Relaxed crystal structures

LiAsO3 (R-3), relaxed in optB86b-vdW:
{"group": "R-3", "cell": {"a": 4.853, "c": 14.19}, "sites": [["Li", "6c", 0, 0, 0.1342], ["As", "6c", 0, 0, 0.3391], ["O", "18f", 0.0087, 0.3762, 0.9264]]}

ZnTiO3 (R-3), relaxed in optB86b-vdW:
{"group": "R-3", "cell": {"a": 5.091, "c": 13.899}, "sites": [["Zn", "6c", 0, 0, 0.1387], ["Ti", "6c", 0, 0, 0.3541], ["O", "18f", 0.0161, 0.3705, 0.9209]]}

ZnSnO3 (R-3), relaxed in optB86b-vdW:
{"group": "R-3", "cell": {"a": 5.339, "c": 14.087}, "sites": [["Zn", "6c", 0, 0, 0.1343], ["Sn", "6c", 0, 0, 0.3509], ["O", "18f", 0.0071, 0.3051, 0.2513]]}

NaBiO3 (R-3), relaxed in optB86b-vdW:
{"group": "R-3", "cell": {"a": 5.636, "c": 15.918}, "sites": [["Na", "6c", 0, 0, 0.1382], ["Bi", "6c", 0, 0, 0.344], ["O", "18f", 0.0181, 0.3872, 0.9243]]}

AgSbO3 (R-3), relaxed in optB86b-vdW:
{"group": "R-3", "cell": {"a": 5.405, "c": 16.555}, "sites": [["Ag", "6c", 0, 0, 0.1365], ["Sb", "6c", 0, 0, 0.3376], ["O", "18f", 0.0073, 0.3888, 0.9314]]}
